Relaxed structures from a DFT study of the aqueous equilibrium [Sn(NH3)4]²⁺ + NH3 ⇌ [Sn(NH3)5]²⁺

They can include metastable forms and fragments. Learned potentials proposed many of the starting structures.

A dissolved species (15 H, 5 N and 1 Sn atoms, charge +2, singlet), relaxed in B3LYP-D4 in a continuum of water:
21
pbc="F F F"
Sn 0.893 0.299 -0.367
N 0.662 -2.09 -1.34
H 1.365 -2.223 -2.071
H 0.83 -2.81 -0.632
H -0.249 -2.293 -1.761
N -0.076 2.296 0.776
H 0.434 3.134 0.486
H -1.065 2.462 0.568
H 0.01 2.234 1.794
N 1.51 -0.465 2.024
H 2.435 -0.098 2.261
H 0.867 -0.153 2.756
H 1.57 -1.485 2.093
N -0.801 0.923 -2.097
H -1.082 0.116 -2.661
H -1.658 1.339 -1.721
H -0.396 1.608 -2.741
N -1.073 -0.583 0.544
H -0.898 -1.502 0.96
H -1.809 -0.713 -0.155
H -1.467 0.004 1.284

A dissolved species with 12 outer waters (39 H, 5 N, 12 O and 1 Sn atoms, charge +2, singlet), relaxed in B3LYP-D4 in a continuum of water:
57
pbc="F F F"
Sn 2.603 0.565 0.676
N 2.95 -1.626 -0.456
H 3.936 -1.827 -0.634
H 2.569 -2.385 0.12
H 2.458 -1.647 -1.356
N 0.994 2.181 1.916
H 1.509 2.92 2.398
H 0.326 2.633 1.287
H 0.455 1.666 2.619
N 2.411 -0.827 2.764
H 3.261 -0.749 3.325
H 1.624 -0.528 3.347
H 2.27 -1.818 2.54
N 1.819 1.302 -1.612
H 1.52 0.503 -2.179
H 1.04 1.962 -1.573
H 2.58 1.769 -2.109
N 0.467 -0.31 0.478
H 0.394 -1.079 -0.188
H -0.194 0.414 0.162
H 0.112 -0.663 1.367
O -1.55 1.753 -0.299
H -2.004 1.524 0.543
H -2.038 1.289 -1.017
O -1.532 -1.967 -1.508
H -2.027 -1.188 -1.871
H -1.945 -2.743 -1.917
O -0.7 0.746 -4.227
H -0.33 1.646 -4.062
H -0.067 0.108 -3.833
O -2.624 0.347 -2.412
H -3.519 0.434 -2.773
H -1.993 0.549 -3.159
O -0.552 0.071 3.764
H -0.621 -0.899 3.583
H -0.727 0.17 4.712
O 0.114 3.358 -3.818
H -0.016 3.611 -2.871
H 1.061 3.482 -3.981
O -0.362 4.008 -1.181
H -0.807 3.216 -0.783
H 0.44 4.14 -0.654
O -2.582 0.804 2.061
H -3.347 1.159 2.536
H -1.887 0.635 2.746
O -2.63 -1.837 1.087
H -2.693 -0.886 1.325
H -2.223 -1.866 0.191
O -0.772 -2.539 2.888
H -1.145 -3.181 3.51
H -1.493 -2.358 2.22
O 1.414 -3.485 1.472
H 0.612 -3.217 1.981
H 1.571 -4.409 1.715
O 0.806 -1.296 -2.906
H 1.041 -1.993 -3.536
H 0.021 -1.639 -2.418

A dissolved species with 12 outer waters (36 H, 4 N, 12 O and 1 Sn atoms, charge +2, singlet), relaxed in B3LYP-D4 in a continuum of water:
53
pbc="F F F"
Sn -0.344 -3.276 1
N 1.231 -1.599 1.105
H 0.816 -0.69 1.351
H 1.73 -1.462 0.216
H 1.931 -1.815 1.821
N -0.631 -2.476 3.353
H -0.868 -1.488 3.504
H 0.223 -2.672 3.883
H -1.375 -3.028 3.788
N -1.879 -1.604 0.658
H -2.702 -1.712 1.266
H -1.481 -0.689 0.887
H -2.188 -1.54 -0.317
N 0.005 -2.924 -1.453
H 0.918 -2.511 -1.668
H -0.039 -3.833 -1.917
H -0.702 -2.321 -1.885
O -1.878 -0.534 -2.246
H -1.046 -0.317 -2.741
H -2.577 -0.569 -2.915
O 0.868 3.554 2.499
H 1.813 3.526 2.209
H 0.899 3.546 3.468
O -1.756 1.753 -0.728
H -1.929 0.929 -1.25
H -2.617 2.176 -0.598
O 2.196 1.513 -0.214
H 1.425 1.308 0.36
H 2.408 0.666 -0.67
O 3.404 3.331 1.422
H 3.128 2.61 0.806
H 4.058 2.927 2.012
O -1.673 0.374 3.507
H -1.771 1.114 4.123
H -1.132 0.719 2.754
O 0.508 2.649 -2.142
H 1.183 2.37 -1.481
H -0.342 2.496 -1.675
O -0.105 1.24 1.417
H 0.185 2.096 1.823
H -0.728 1.479 0.688
O 0.523 0.16 -3.316
H 0.65 0.152 -4.293
H 0.54 1.108 -3.033
O -3.873 -1.188 2.885
H -3.127 -0.602 3.153
H -3.899 -1.88 3.563
O 2.401 -0.867 -1.632
H 3.232 -1.078 -2.083
H 1.784 -0.542 -2.338
O 0.87 0.118 -6.059
H 1.624 -0.426 -6.338
H 0.109 -0.266 -6.525

A dissolved species with 12 outer waters (38 H, 4 N, 13 O and 1 Sn atoms, charge +2, singlet), relaxed in B3LYP-D4 in a continuum of water:
56
pbc="F F F"
Sn 1.055 -1.12 -1.721
N 1.971 -1.649 0.553
H 2.397 -0.811 0.959
H 2.698 -2.365 0.487
H 1.277 -1.985 1.226
N -0.305 -2.863 -1.074
H -0.914 -3.194 -1.835
H -0.926 -2.616 -0.291
H 0.284 -3.652 -0.771
N -0.164 0.245 -0.338
H -0.827 -0.285 0.23
H -0.711 0.939 -0.861
H 0.433 0.756 0.314
N -0.967 -0.591 -3.097
H -0.994 -1.19 -3.924
H -0.92 0.375 -3.429
H -1.861 -0.708 -2.604
O 2.521 1.618 -1.184
H 1.956 2.414 -1.332
H 3.358 1.804 -1.635
O 0.46 3.533 1.419
H 1.08 2.781 1.561
H -0.445 3.148 1.438
O -1.99 0.128 2.53
H -2.102 0.958 2.013
H -1.036 0.118 2.784
O 2.341 1.46 1.544
H 3.161 1.73 2.02
H 2.546 1.493 0.579
O 1.562 -5.071 -0.222
H 2.465 -4.865 -0.508
H 1.63 -5.146 0.743
O 0.673 0.09 3.25
H 1.005 -0.816 3.334
H 1.266 0.519 2.59
O -2.161 2.538 1.144
H -2.146 2.56 0.156
H -2.858 3.156 1.412
O -2.397 -2.033 0.985
H -2.289 -1.256 1.602
H -2.884 -2.704 1.485
O 0.736 3.718 -1.261
H 0.658 3.772 -0.268
H 0.987 4.604 -1.562
O -1.699 2.514 -1.562
H -0.882 3.067 -1.622
H -2.292 2.82 -2.264
O 4.557 2.22 3.001
H 5.008 3.005 2.653
H 5.25 1.542 3.049
O -2.598 -3.496 -3.04
H -3.074 -4.304 -2.8
H -3.002 -2.788 -2.486
O -3.416 -1.38 -1.454
H -3.122 -1.593 -0.532
H -4.351 -1.14 -1.384

A dissolved species (15 H, 5 N and 1 Sn atoms, charge +2, singlet), relaxed in B3LYP-D4 in a continuum of water:
21
pbc="F F F"
Sn 0.143 -0.533 -0.846
N -2.048 -1.528 0.081
H -2.053 -1.695 1.09
H -2.223 -2.428 -0.372
H -2.853 -0.931 -0.128
N -0.949 1.639 -1.738
H -0.825 1.683 -2.753
H -1.957 1.659 -1.561
H -0.56 2.503 -1.351
N 1.221 -1.858 0.979
H 1.796 -2.597 0.565
H 1.835 -1.309 1.588
H 0.534 -2.319 1.582
N -0.385 0.749 1.038
H -1.367 1.038 1.016
H 0.171 1.606 1.099
H -0.249 0.243 1.917
N 2.203 0.863 -0.57
H 2.94 0.505 -1.183
H 2.045 1.839 -0.835
H 2.583 0.869 0.381

A dissolved species (15 H, 5 N and 1 Sn atoms, charge +2, singlet), relaxed in B3LYP-D4 in a continuum of water:
21
pbc="F F F"
Sn -0.912 -0.395 -0.205
N -0.982 -0.121 2.361
H -1.873 -0.479 2.715
H -0.241 -0.635 2.846
H -0.913 0.855 2.66
N 0.253 -0.216 -2.417
H -0.364 -0.573 -3.152
H 1.118 -0.761 -2.464
H 0.491 0.747 -2.671
N 1.146 0.538 0.412
H 1.671 -0.078 1.038
H 1.02 1.423 0.912
H 1.756 0.736 -0.386
N -1.242 2.109 -0.501
H -2.108 2.276 -1.019
H -1.337 2.59 0.398
H -0.491 2.579 -1.014
N 0.595 -2.412 0.088
H 0.777 -2.613 1.075
H 0.131 -3.237 -0.301
H 1.504 -2.334 -0.375

A dissolved species with 12 outer waters (39 H, 5 N, 12 O and 1 Sn atoms, charge +2, singlet), relaxed in B3LYP-D4 in a continuum of water:
57
pbc="F F F"
Sn 0.623 -1.192 -2.714
N -0.902 -2.935 -1.668
H -0.633 -3.111 -0.694
H -0.847 -3.821 -2.174
H -1.882 -2.643 -1.67
N -1.423 0.357 -3.17
H -1.802 0.221 -4.109
H -2.168 0.149 -2.494
H -1.193 1.349 -3.078
N 2.27 -2.211 -1.161
H 2.955 -2.775 -1.668
H 2.78 -1.489 -0.641
H 1.816 -2.816 -0.472
N -0.028 -0.286 -0.698
H -1.017 -0.5 -0.538
H 0.044 0.737 -0.673
H 0.493 -0.641 0.105
N 2.122 0.826 -2.433
H 2.815 0.88 -3.183
H 1.601 1.706 -2.44
H 2.629 0.775 -1.541
O 3.587 4.693 2.289
H 3.316 5.523 1.866
H 4.529 4.606 2.071
O -3.116 -0.627 -0.735
H -3.589 0.145 -0.35
H -3.79 -1.185 -1.184
O 3.285 0.307 0.415
H 4.247 0.347 0.522
H 2.944 1.172 0.766
O 2.107 2.512 1.453
H 2.632 3.291 1.754
H 1.702 2.104 2.26
O -0.187 2.585 0.009
H 0.671 2.715 0.486
H -0.503 3.47 -0.223
O 1.984 -1.217 2.293
H 2.523 -0.742 1.61
H 2.627 -1.626 2.892
O 0.831 1.093 3.421
H -0.075 1.152 3.045
H 1.179 0.23 3.101
O -2.101 -1.445 1.71
H -2.517 -1.319 0.827
H -1.317 -2.019 1.547
O -1.637 1.269 2.033
H -1.154 1.659 1.27
H -1.694 0.295 1.873
O -4.903 -2.29 -2.062
H -4.871 -3.201 -1.729
H -4.686 -2.37 -3.004
O 0.18 -3.004 1.251
H 0.194 -3.807 1.793
H 0.87 -2.412 1.643
O -4.106 1.546 0.703
H -3.286 1.568 1.249
H -4.128 2.403 0.25
